Relaxed crystal structures

Cs4SnS4 (P-43n), relaxed in r2SCAN+rVV10:
{"group": "P-43n", "cell": {"a": 13.967}, "sites": [["Sn", "2a", 0, 0, 0], ["Sn", "6c", 0.25, 0.5, 0], ["S", "8e", 0.099, 0.099, 0.099], ["S", "24i", 0.0969, 0.3443, 0.3938], ["Cs", "8e", 0.3455, 0.3455, 0.3455], ["Cs", "24i", 0.3462, 0.1389, 0.0831]]}

Ba3SnS5 (P4/ncc), relaxed in r2SCAN+rVV10:
{"group": "P4/ncc", "origin": 2, "cell": {"a": 8.388, "c": 14.558}, "sites": [["Sn", "4b", 0.75, 0.25, 0], ["Ba", "4c", 0.25, 0.25, 0.5104], ["Ba", "8f", 0.4128, 0.5872, 0.25], ["S", "4c", 0.25, 0.25, 0.2286], ["S", "16g", 0.3887, 0.9196, 0.3977]]}

K4SnS4 (P-43n), relaxed in r2SCAN+rVV10:
{"group": "P-43n", "cell": {"a": 12.954}, "sites": [["Sn", "2a", 0, 0, 0], ["Sn", "6c", 0.25, 0.5, 0], ["S", "8e", 0.1064, 0.1064, 0.1064], ["S", "24i", 0.1027, 0.3506, 0.3841], ["K", "8e", 0.3471, 0.3471, 0.3471], ["K", "24i", 0.3482, 0.137, 0.0864]]}

K3TlSnS4 (P-43n), relaxed in r2SCAN+rVV10:
{"group": "P-43n", "cell": {"a": 12.941}, "sites": [["Sn", "2a", 0, 0, 0], ["Sn", "6c", 0.25, 0.5, 0], ["S", "8e", 0.1065, 0.1065, 0.1065], ["S", "24i", 0.1022, 0.3506, 0.3832], ["Tl", "8e", 0.3447, 0.3447, 0.3447], ["K", "24i", 0.346, 0.1365, 0.0857]]}

K4SnS4 (P-421c), relaxed in r2SCAN+rVV10:
{"group": "P-42_1c", "cell": {"a": 8.447, "c": 7.64}, "sites": [["Sn", "2a", 0, 0, 0], ["S", "8e", 0.0887, 0.2216, 0.1734], ["K", "8e", 0.1992, 0.5815, 0.0336]]}

K4SnS4 (P21), no spin, relaxed in r2SCAN+rVV10:
{"group": "P2_1", "cell": {"a": 7.593, "b": 8.43, "c": 8.319, "beta": 99.97}, "sites": [["K", "2a", 0.1666, 0, 0.2964], ["K", "2a", 0.2462, 0.8202, 0.9039], ["K", "2a", 0.2521, 0.4045, 0.1333], ["K", "2a", 0.2805, 0.648, 0.5006], ["Sn", "2a", 0.2436, 0.2356, 0.701], ["S", "2a", 0.0354, 0.1735, 0.8857], ["S", "2a", 0.0705, 0.3257, 0.4485], ["S", "2a", 0.4085, 0.0071, 0.6458], ["S", "2a", 0.4309, 0.4517, 0.8222]]}
